Relaxed surfaces of Sr4Ru7Sb8 (Pmma)

Miller indices refer to the conventional cell with roughly a = 11.2 Å, b = 12.6 Å, c = 12.7 Å. A slab's termination, or an adsorbate's site, needn't be the most stable one. Unless it was free, the lattice is the bulk crystal's, which may come from another functional.

A (100) slab (28 Ru, 32 Sb and 16 Sr atoms), relaxed in r2SCAN with the first 24 atoms held:
76
Lattice="12.5913 0 0 0 12.6469 0 0 0 26.6745" pbc="T T F"
Sb 0 1.345 11.512
Sb 3.033 11.16 11.673
Sb 9.559 11.16 11.673
Sb 6.296 1.601 11.812
Sb 3.15 4.74 11.801
Sb 9.441 4.74 11.801
Sb 0 7.862 11.815
Sb 6.296 7.931 11.779
Sr 3.061 1.571 13.337
Sr 9.53 1.571 13.337
Sr 0 4.575 13.337
Sr 6.296 4.772 13.337
Sr 3.163 7.957 13.337
Sr 9.428 7.957 13.337
Sr 0 11.049 13.337
Sr 6.296 11.066 13.337
Sb 6.296 1.601 14.862
Sb 3.15 4.74 14.874
Sb 9.441 4.74 14.874
Sb 0 7.862 14.86
Sb 6.296 7.931 14.895
Sb 3.033 11.16 15.002
Sb 9.559 11.16 15.002
Sb 0 1.345 15.163
Sr 0 1.587 8.101
Sr 3.177 4.735 8.126
Sr 9.414 4.735 8.126
Sr 0 8.004 8.149
Sr 6.296 1.571 8.177
Sr 3.107 11.059 8.181
Sr 9.484 11.059 8.181
Sb 0 4.787 9.04
Sb 6.296 4.78 9.111
Sb 3.215 7.881 9.096
Sb 9.377 7.881 9.096
Sb 6.296 10.98 9.091
Sb 3.076 1.53 9.244
Sb 9.515 1.53 9.244
Sb 0 11.216 9.422
Ru 4.707 3.145 10.472
Ru 7.884 3.145 10.472
Ru 1.512 3.209 10.507
Ru 11.079 3.209 10.507
Ru 1.585 6.317 10.483
Ru 4.732 6.319 10.535
Ru 7.859 6.319 10.535
Ru 11.006 6.317 10.483
Ru 1.563 9.413 10.488
Ru 11.028 9.413 10.488
Ru 4.776 12.631 10.5
Ru 7.815 12.631 10.5
Ru 4.682 9.518 10.559
Ru 7.91 9.518 10.559
Ru 4.695 3.147 16.111
Ru 7.896 3.147 16.111
Ru 1.522 3.192 16.076
Ru 11.069 3.192 16.076
Ru 1.57 6.299 16.12
Ru 4.722 6.323 16.147
Ru 7.869 6.323 16.147
Ru 11.021 6.299 16.12
Ru 1.531 9.456 16.086
Ru 4.686 9.538 16.127
Ru 7.905 9.538 16.127
Ru 11.061 9.456 16.086
Ru 4.749 12.644 16.097
Ru 7.842 12.644 16.097
Sb 0 11.31 16.953
Sb 3.049 1.516 17.244
Sb 9.543 1.516 17.244
Sb 6.296 4.682 17.46
Sb 0 4.755 17.483
Sb 3.092 7.908 17.462
Sb 9.499 7.908 17.462
Sb 6.296 11.114 17.498
Sr 6.296 7.905 18.515

A (100) slab (28 Ru, 32 Sb and 16 Sr atoms), relaxed in r2SCAN with the first 35 atoms held:
76
Lattice="12.5913 0 0 0 12.6469 0 0 0 25.1518" pbc="T T F"
Sb 6.296 4.716 10.256
Sb 0 4.785 10.292
Sb 3.15 7.907 10.278
Sb 9.441 7.907 10.278
Sb 6.296 11.045 10.29
Sr 0 1.598 11.815
Sr 6.296 1.581 11.815
Sr 3.163 4.69 11.815
Sr 9.428 4.69 11.815
Sr 6.296 7.875 11.815
Sr 0 8.072 11.815
Sr 3.061 11.076 11.815
Sr 9.53 11.076 11.815
Sb 0 4.785 13.337
Sb 6.296 11.045 13.34
Sb 6.296 4.716 13.373
Sb 3.15 7.907 13.351
Sb 9.441 7.907 13.351
Sb 3.033 1.487 13.479
Sb 9.559 1.487 13.479
Sb 0 11.301 13.64
Ru 4.755 0 14.633
Ru 7.836 0 14.633
Ru 4.682 3.12 14.604
Ru 7.909 3.12 14.604
Ru 1.586 6.323 14.633
Ru 4.723 6.323 14.633
Ru 7.868 6.323 14.633
Ru 11.005 6.323 14.633
Ru 1.525 9.458 14.614
Ru 11.066 9.458 14.614
Ru 1.525 3.189 14.652
Ru 11.066 3.189 14.652
Ru 4.682 9.527 14.662
Ru 7.909 9.527 14.662
Sb 6.296 1.599 7.712
Sb 3.152 4.725 7.746
Sb 9.439 4.725 7.746
Sb 0 7.892 7.698
Sb 6.296 7.904 7.722
Sb 3.069 11.121 7.906
Sb 9.522 11.121 7.906
Sb 0 1.361 8.199
Ru 1.579 6.335 9.039
Ru 11.013 6.335 9.039
Ru 4.711 9.489 9.043
Ru 7.88 9.489 9.043
Ru 4.758 0.004 9.059
Ru 7.833 0.004 9.059
Ru 4.675 3.093 9.102
Ru 7.916 3.093 9.102
Ru 1.548 3.19 9.093
Ru 11.043 3.19 9.093
Ru 4.724 6.32 9.056
Ru 7.867 6.32 9.056
Ru 1.516 9.477 9.083
Ru 11.076 9.477 9.083
Sb 0 11.375 9.926
Sb 3.02 1.448 10.181
Sb 9.571 1.448 10.181
Sb 0 1.384 15.742
Sb 3.067 11.122 15.916
Sb 9.524 11.122 15.916
Sb 3.152 4.746 16.046
Sb 9.439 4.746 16.046
Sb 6.296 7.919 16.02
Sb 6.296 1.601 16.06
Sb 0 7.858 16.062
Sr 3.084 1.567 16.983
Sr 9.507 1.567 16.983
Sr 0 4.625 17.03
Sr 6.296 4.753 17.005
Sr 3.155 7.927 17.016
Sr 9.436 7.927 17.016
Sr 6.296 11.069 16.999
Sr 0 11.041 17.068
